Relaxed structures from a DFT study of the Σ29 (423)[11-2] symmetric tilt grain boundary in fcc Ag

They can include metastable forms and reference structures, such as a clean host or a free molecule. Learned potentials proposed many of the starting structures, and made any amorphous part.

One form of the boundary (Ag66), relaxed in r2SCAN:
66
Lattice="5.0276 0 0 1.6759 9.0249 0 0 0 25.8449" pbc="T T T"
Ag 3.771 6.769 0.007
Ag 1.248 5.366 0.383
Ag 3.765 3.969 0.738
Ag 1.246 2.563 1.14
Ag 3.775 1.149 1.549
Ag 2.942 8.795 1.951
Ag 5.46 7.39 2.299
Ag 2.933 5.995 2.66
Ag 5.429 4.554 3.052
Ag 2.949 3.176 3.361
Ag 0.371 1.774 3.843
Ag 2.949 0.341 4.294
Ag 2.105 8.044 4.636
Ag 4.658 6.575 4.93
Ag 2.08 5.163 5.27
Ag 2.11 2.466 5.872
Ag 4.605 3.86 5.882
Ag 2.948 6.979 7.064
Ag 5.443 8.373 7.053
Ag 1.242 0.65 7.665
Ag 3.82 2.063 8.006
Ag 1.267 3.532 8.3
Ag 3.786 4.854 8.642
Ag 1.209 6.286 9.092
Ag 3.787 7.689 9.575
Ag 4.591 0.042 9.883
Ag 2.095 1.482 10.275
Ag 4.622 2.878 10.637
Ag 2.104 4.282 10.985
Ag 4.613 5.661 11.387
Ag 2.084 7.075 11.796
Ag 4.603 8.481 12.198
Ag 0.41 0.854 12.552
Ag 2.933 2.256 12.929
Ag 5.456 3.659 13.306
Ag 2.939 5.056 13.66
Ag 5.457 6.462 14.063
Ag 2.929 7.876 14.471
Ag 3.761 0.23 14.873
Ag 1.243 1.635 15.222
Ag 3.771 3.03 15.583
Ag 1.274 4.471 15.975
Ag 3.754 5.849 16.283
Ag 6.333 7.251 16.766
Ag 3.755 8.684 17.216
Ag 4.599 0.981 17.558
Ag 2.046 2.449 17.852
Ag 4.623 3.862 18.193
Ag 2.098 5.164 18.805
Ag 4.594 6.558 18.795
Ag 1.26 0.652 19.976
Ag 3.756 2.046 19.986
Ag 5.461 8.374 20.588
Ag 2.884 6.962 20.928
Ag 5.437 5.493 21.223
Ag 2.917 4.171 21.564
Ag 5.495 2.739 22.015
Ag 2.916 1.336 22.497
Ag 2.112 8.983 22.806
Ag 4.609 7.543 23.198
Ag 2.081 6.147 23.559
Ag 4.599 4.742 23.907
Ag 2.091 3.364 24.309
Ag 4.62 1.95 24.718
Ag 2.101 0.544 25.12
Ag 6.294 8.171 25.475

One form of the boundary (Ag66), relaxed in r2SCAN:
66
Lattice="5.0276 0 0 1.6759 9.0249 0 0 0 25.8482" pbc="T T T"
Ag 4.232 0.247 0.029
Ag 3.402 7.887 0.313
Ag 5.874 6.463 0.737
Ag 3.371 5.03 1.121
Ag 0.882 3.658 1.561
Ag 3.39 2.275 1.948
Ag 0.864 0.861 2.309
Ag 5.122 8.481 2.726
Ag 2.607 7.112 2.867
Ag 4.973 5.642 3.396
Ag 2.508 4.285 3.973
Ag 5.035 2.904 4.241
Ag 2.438 1.448 4.534
Ag 1.628 6.613 5.299
Ag 4.13 7.808 5.316
Ag 4.933 0.404 5.587
Ag 3.409 3.008 6.522
Ag 0.88 4.318 6.693
Ag 3.409 5.762 7.231
Ag 5.776 7.263 7.735
Ag 3.268 8.635 7.889
Ag 4.146 0.993 8.325
Ag 1.624 2.369 8.665
Ag 4.176 3.783 9.118
Ag 1.63 5.17 9.459
Ag 4.118 6.59 9.915
Ag 1.633 8.004 10.302
Ag 2.463 0.367 10.595
Ag 5.003 1.773 11
Ag 2.48 3.178 11.368
Ag 4.997 4.576 11.78
Ag 2.457 5.975 12.173
Ag 4.969 7.369 12.568
Ag 2.472 8.778 12.953
Ag 3.301 1.138 13.237
Ag 0.829 2.562 13.661
Ag 3.332 3.995 14.045
Ag 5.822 5.367 14.485
Ag 3.313 6.75 14.872
Ag 5.84 8.164 15.234
Ag 1.581 0.544 15.65
Ag 4.097 1.913 15.791
Ag 1.73 3.383 16.32
Ag 4.195 4.74 16.897
Ag 1.669 6.121 17.165
Ag 4.265 7.576 17.458
Ag 2.574 1.217 18.24
Ag 5.075 2.412 18.223
Ag 1.771 8.621 18.511
Ag 3.295 6.016 19.446
Ag 5.824 4.707 19.617
Ag 3.295 3.262 20.155
Ag 0.928 1.762 20.66
Ag 3.435 0.39 20.813
Ag 2.558 8.032 21.249
Ag 5.08 6.656 21.589
Ag 2.528 5.242 22.043
Ag 5.074 3.855 22.383
Ag 2.586 2.435 22.839
Ag 5.071 1.021 23.226
Ag 4.241 8.658 23.519
Ag 1.7 7.252 23.924
Ag 4.223 5.847 24.292
Ag 1.706 4.449 24.704
Ag 4.246 3.05 25.097
Ag 1.734 1.656 25.492

One form of the boundary (Ag134), relaxed in r2SCAN:
134
Lattice="10.0553 0 0 1.6759 9.0249 0 0 0 26.2345" pbc="T T T"
Ag 3.328 7.848 0.326
Ag 8.393 7.859 0.299
Ag 5.843 6.432 0.717
Ag 10.867 6.434 0.716
Ag 8.377 5.029 1.094
Ag 3.334 5 1.154
Ag 5.878 3.646 1.525
Ag 0.848 3.649 1.574
Ag 8.419 2.263 1.852
Ag 3.342 2.252 1.975
Ag 5.888 0.858 2.207
Ag 0.794 0.841 2.355
Ag 4.978 8.445 2.604
Ag 10.09 8.418 2.687
Ag 2.529 7.059 2.908
Ag 7.569 7.08 2.89
Ag 4.972 5.642 3.395
Ag 9.979 5.645 3.424
Ag 7.551 4.222 3.866
Ag 2.504 4.284 4.028
Ag 5.024 2.906 4.221
Ag 10.087 2.909 4.286
Ag 7.617 1.441 4.405
Ag 2.429 1.426 4.599
Ag 4.922 0.052 4.761
Ag 4.15 7.722 5.346
Ag 6.718 6.392 5.378
Ag 1.585 6.605 5.378
Ag 9.138 7.865 5.454
Ag 9.996 0.409 5.71
Ag 5.965 1.687 6.579
Ag 3.414 3.038 6.603
Ag 8.447 3.044 6.584
Ag 0.895 4.305 6.802
Ag 5.911 4.419 7.045
Ag 3.396 5.802 7.35
Ag 8.497 5.796 7.404
Ag 5.845 7.287 7.797
Ag 10.878 7.28 7.859
Ag 3.334 8.666 7.965
Ag 8.379 8.582 8.177
Ag 4.158 0.998 8.546
Ag 9.216 1.025 8.453
Ag 1.664 2.388 8.8
Ag 6.774 2.442 9.046
Ag 4.2 3.797 9.274
Ag 9.268 3.813 9.261
Ag 1.68 5.186 9.604
Ag 6.727 5.246 9.686
Ag 4.17 6.625 10.015
Ag 9.235 6.606 10.114
Ag 1.685 8.031 10.441
Ag 6.702 8.026 10.46
Ag 2.491 0.387 10.752
Ag 7.565 0.378 10.829
Ag 5.039 1.796 11.206
Ag 10.068 1.805 11.153
Ag 2.517 3.192 11.524
Ag 7.581 3.235 11.612
Ag 5.032 4.605 11.933
Ag 10.077 4.602 11.971
Ag 2.5 5.992 12.303
Ag 7.544 6.017 12.38
Ag 5.004 7.388 12.692
Ag 10.064 7.392 12.788
Ag 2.513 8.808 13.106
Ag 7.549 8.797 13.112
Ag 3.338 1.166 13.416
Ag 8.403 1.177 13.444
Ag 0.864 2.591 13.833
Ag 5.888 2.592 13.834
Ag 3.354 3.996 14.211
Ag 8.397 4.025 14.271
Ag 5.853 5.379 14.642
Ag 10.884 5.376 14.691
Ag 3.312 6.762 14.969
Ag 8.389 6.772 15.092
Ag 5.843 8.167 15.324
Ag 10.938 8.184 15.472
Ag 6.753 0.58 15.721
Ag 1.641 0.607 15.805
Ag 4.162 1.945 16.007
Ag 9.202 1.966 16.025
Ag 1.753 3.38 16.541
Ag 6.759 3.383 16.512
Ag 4.18 4.802 16.983
Ag 9.227 4.741 17.145
Ag 6.707 6.119 17.338
Ag 1.644 6.116 17.403
Ag 4.115 7.584 17.522
Ag 9.302 7.599 17.716
Ag 6.81 8.972 17.878
Ag 7.581 1.303 18.464
Ag 10.146 2.419 18.495
Ag 5.013 2.633 18.496
Ag 2.593 1.16 18.572
Ag 1.735 8.616 18.827
Ag 3.284 5.981 19.701
Ag 8.317 5.987 19.721
Ag 5.766 7.337 19.696
Ag 10.836 4.719 19.919
Ag 5.82 4.606 20.162
Ag 3.234 3.229 20.522
Ag 8.335 3.223 20.467
Ag 5.886 1.738 20.914
Ag 0.853 1.745 20.976
Ag 8.397 0.359 21.082
Ag 3.352 0.443 21.295
Ag 2.515 8 21.57
Ag 7.573 8.027 21.663
Ag 10.067 6.637 21.917
Ag 4.957 6.583 22.163
Ag 2.463 5.212 22.378
Ag 7.531 5.228 22.391
Ag 10.051 3.839 22.722
Ag 5.004 3.779 22.803
Ag 7.561 2.4 23.132
Ag 2.497 2.419 23.231
Ag 5.029 0.999 23.577
Ag 10.047 0.994 23.558
Ag 4.166 8.647 23.946
Ag 9.24 8.638 23.869
Ag 1.663 7.22 24.27
Ag 6.692 7.229 24.323
Ag 9.214 5.833 24.641
Ag 4.15 5.79 24.73
Ag 1.655 4.423 25.088
Ag 6.699 4.42 25.051
Ag 9.231 3.033 25.42
Ag 4.187 3.008 25.497
Ag 6.727 1.637 25.809
Ag 1.667 1.632 25.905
Ag 4.182 0.228 26.229
Ag 9.219 0.217 26.223

One form of the boundary (Ag66), relaxed in r2SCAN:
66
Lattice="5.0276 0 0 1.6759 9.0249 0 0 0 25.845" pbc="T T T"
Ag 2.944 6.462 0.393
Ag 5.453 5.056 0.795
Ag 2.942 3.659 1.149
Ag 0.419 2.256 1.526
Ag 2.923 0.854 1.903
Ag 2.089 8.481 2.257
Ag 4.598 7.075 2.66
Ag 2.098 5.661 3.068
Ag 4.618 4.282 3.47
Ag 2.108 2.877 3.819
Ag 4.608 1.482 4.18
Ag 2.077 0.041 4.572
Ag 6.3 7.688 4.88
Ag 3.722 6.286 5.363
Ag 1.272 4.853 5.813
Ag 3.78 3.531 6.155
Ag 1.305 2.063 6.449
Ag 3.755 0.65 6.79
Ag 5.461 6.979 7.392
Ag 2.929 8.373 7.402
Ag 4.623 2.466 8.583
Ag 2.091 3.86 8.573
Ag 4.593 5.163 9.185
Ag 2.143 6.575 9.525
Ag 4.618 8.044 9.82
Ag 0.434 0.341 10.161
Ag 2.884 1.774 10.612
Ag 5.463 3.176 11.094
Ag 2.915 4.554 11.403
Ag 5.446 5.995 11.795
Ag 2.946 7.39 12.156
Ag 5.456 8.795 12.504
Ag 1.261 1.149 12.906
Ag 3.76 2.563 13.315
Ag 1.251 3.969 13.717
Ag 3.761 5.366 14.072
Ag 1.257 6.769 14.449
Ag 3.78 8.171 14.825
Ag 4.615 0.544 15.18
Ag 2.106 1.95 15.582
Ag 4.605 3.364 15.991
Ag 2.086 4.743 16.393
Ag 4.596 6.147 16.741
Ag 2.095 7.543 17.102
Ag 4.626 8.983 17.494
Ag 0.403 1.337 17.803
Ag 2.982 2.739 18.285
Ag 5.432 4.171 18.736
Ag 2.924 5.493 19.078
Ag 5.398 6.962 19.372
Ag 2.948 8.375 19.712
Ag 3.775 0.652 20.324
Ag 1.243 2.046 20.314
Ag 4.613 5.165 21.495
Ag 2.081 6.559 21.505
Ag 2.11 3.862 22.107
Ag 4.56 2.45 22.448
Ag 2.086 0.981 22.742
Ag 6.27 8.684 23.084
Ag 3.819 7.251 23.534
Ag 1.241 5.849 24.017
Ag 3.788 4.471 24.325
Ag 1.257 3.03 24.717
Ag 3.758 1.635 25.078
Ag 1.248 0.23 25.427
Ag 5.443 7.876 25.829

One form of the boundary (Ag134), relaxed in r2SCAN:
134
Lattice="10.0553 0 0 -3.3518 9.0249 0 0 0 26.2015" pbc="T T T"
Ag -2.518 7.407 0.28
Ag 2.501 7.377 0.314
Ag -0.012 5.987 0.703
Ag 5.026 6.026 0.687
Ag 2.528 4.585 1.081
Ag 7.551 4.629 1.091
Ag 5.062 3.234 1.424
Ag 0.009 3.199 1.509
Ag 2.535 1.786 1.819
Ag 7.542 1.815 1.885
Ag 5.039 0.375 2.216
Ag -0.016 0.388 2.261
Ag -0.839 8.01 2.563
Ag 4.196 8.047 2.607
Ag 1.672 6.591 2.954
Ag 6.695 6.643 2.989
Ag -0.838 5.197 3.418
Ag 4.208 5.236 3.369
Ag 1.704 3.784 3.768
Ag 6.739 3.832 3.77
Ag 4.257 2.448 3.994
Ag -0.841 2.375 4.196
Ag 1.636 0.993 4.475
Ag 6.707 1.034 4.578
Ag 0.831 8.603 4.871
Ag 5.847 8.663 5.063
Ag -1.695 7.286 5.221
Ag 3.327 7.294 5.184
Ag 0.901 5.808 5.619
Ag 5.955 5.805 5.681
Ag 8.402 4.245 6.141
Ag 3.4 4.472 6.086
Ag 3.407 1.722 6.444
Ag 5.909 3.033 6.43
Ag 0.88 3.068 6.438
Ag 7.479 0.42 7.321
Ag -0.869 6.373 7.637
Ag 1.593 7.833 7.582
Ag 4.128 6.624 7.663
Ag 6.667 7.733 7.683
Ag 2.417 0.035 8.251
Ag -0.082 1.415 8.431
Ag 5.088 1.449 8.597
Ag 7.564 2.926 8.724
Ag 2.509 2.883 8.822
Ag 5.014 4.295 9.035
Ag 0.002 4.2 9.114
Ag 2.438 5.635 9.584
Ag 7.478 5.64 9.649
Ag 0.022 7.062 10.117
Ag 5.052 7.067 10.134
Ag 2.548 8.421 10.307
Ag -2.55 8.438 10.43
Ag 8.337 0.846 10.664
Ag 3.376 0.846 10.806
Ag 0.84 2.219 11.092
Ag 5.894 2.288 11.124
Ag 8.39 3.632 11.475
Ag 3.363 3.653 11.474
Ag 0.824 4.993 11.877
Ag 5.857 5.028 11.918
Ag -1.689 6.421 12.331
Ag 3.316 6.437 12.277
Ag 0.841 7.846 12.695
Ag 5.86 7.857 12.714
Ag 6.698 0.233 12.989
Ag 1.682 0.209 13.056
Ag 4.203 1.647 13.414
Ag 9.222 1.618 13.381
Ag 1.677 2.998 13.788
Ag 6.716 3.038 13.803
Ag -0.848 4.396 14.191
Ag 4.175 4.44 14.182
Ag 1.642 5.791 14.524
Ag 6.695 5.825 14.61
Ag 4.169 7.239 14.92
Ag -0.838 7.209 14.985
Ag 1.664 8.65 15.317
Ag 6.719 8.637 15.362
Ag 2.508 0.978 15.708
Ag 7.542 1.015 15.664
Ag 0.008 2.382 16.09
Ag 5.032 2.434 16.055
Ag 2.496 3.788 16.47
Ag 7.542 3.828 16.519
Ag -0.036 5.193 16.87
Ag 4.999 5.241 16.868
Ag 2.447 6.577 17.094
Ag 7.544 6.65 17.297
Ag 5.068 8.032 17.575
Ag -0.004 7.991 17.679
Ag 5.872 0.422 17.972
Ag 0.857 0.362 18.164
Ag 3.376 1.731 18.285
Ag 8.399 1.739 18.321
Ag 5.803 3.217 18.72
Ag 0.748 3.22 18.782
Ag 3.303 4.553 19.187
Ag -1.698 4.78 19.242
Ag 0.795 5.992 19.531
Ag 5.824 5.957 19.539
Ag 3.297 7.303 19.545
Ag -0.775 8.605 20.422
Ag 5.11 1.192 20.683
Ag 7.573 2.652 20.738
Ag 0.036 1.292 20.784
Ag 2.576 2.401 20.763
Ag 4.286 8.99 21.352
Ag 6.785 7.61 21.532
Ag 1.615 7.576 21.698
Ag -0.86 6.099 21.825
Ag 4.195 6.142 21.923
Ag 1.69 4.73 22.135
Ag 6.701 4.825 22.215
Ag -0.774 3.385 22.75
Ag 4.265 3.389 22.685
Ag 1.651 1.958 23.235
Ag 6.681 1.963 23.218
Ag 4.155 0.604 23.407
Ag 9.253 0.587 23.53
Ag -1.633 8.179 23.765
Ag 3.327 8.179 23.907
Ag 0.81 6.737 24.225
Ag 5.863 6.806 24.192
Ag -1.687 5.393 24.575
Ag 3.34 5.372 24.575
Ag 0.847 3.997 25.019
Ag 5.879 4.032 24.978
Ag 3.387 2.588 25.378
Ag 8.392 2.604 25.432
Ag 0.843 1.168 25.815
Ag 5.863 1.179 25.796
Ag 0.006 8.792 26.09
Ag 5.022 8.816 26.157

The cleaved cell (Ag66), relaxed in r2SCAN:
66
Lattice="5.0276 0 0 1.6759 9.0249 0 0 0 38.8449" pbc="T T F"
Ag 2.956 7.005 7.027
Ag 5.465 8.353 7.332
Ag 1.281 0.726 7.663
Ag 3.799 2.097 8.023
Ag 1.287 3.482 8.367
Ag 3.788 4.869 8.699
Ag 1.245 6.238 9.103
Ag 3.797 7.675 9.578
Ag 4.633 0.07 9.953
Ag 2.116 1.482 10.317
Ag 4.633 2.898 10.677
Ag 2.122 4.29 11.051
Ag 4.633 5.68 11.431
Ag 2.101 7.085 11.821
Ag 4.608 8.489 12.22
Ag 0.417 0.869 12.599
Ag 2.937 2.261 12.971
Ag 5.454 3.666 13.346
Ag 2.937 5.063 13.698
Ag 5.455 6.471 14.091
Ag 2.92 7.879 14.494
Ag 3.752 0.226 14.893
Ag 1.234 1.635 15.259
Ag 3.761 3.032 15.62
Ag 1.264 4.478 16.015
Ag 3.75 5.855 16.313
Ag 6.326 7.254 16.811
Ag 3.742 8.683 17.248
Ag 4.58 0.976 17.585
Ag 2.028 2.447 17.881
Ag 4.604 3.86 18.227
Ag 2.074 5.158 18.839
Ag 4.571 6.556 18.827
Ag 1.236 0.645 20.006
Ag 3.733 2.043 20.018
Ag 5.442 8.372 20.618
Ag 2.866 6.959 20.964
Ag 5.418 5.489 21.26
Ag 2.904 4.17 21.597
Ag 5.488 2.742 22.034
Ag 2.912 1.343 22.532
Ag 2.102 8.991 22.829
Ag 4.599 7.544 23.225
Ag 2.072 6.148 23.585
Ag 4.59 4.739 23.952
Ag 2.082 3.366 24.351
Ag 4.617 1.959 24.754
Ag 2.099 0.551 25.147
Ag 6.292 8.178 25.499
Ag 3.775 6.774 25.874
Ag 1.255 5.382 26.246
Ag 3.77 3.976 26.625
Ag 1.263 2.573 27.024
Ag 3.795 1.168 27.414
Ag 2.96 8.802 27.794
Ag 5.471 7.41 28.168
Ag 2.954 5.995 28.528
Ag 5.471 4.582 28.892
Ag 2.959 3.163 29.267
Ag 0.407 1.726 29.742
Ag 2.95 0.357 30.146
Ag 2.124 7.994 30.478
Ag 4.637 6.609 30.822
Ag 2.119 5.239 31.182
Ag 4.627 3.841 31.513
Ag 2.118 2.492 31.818
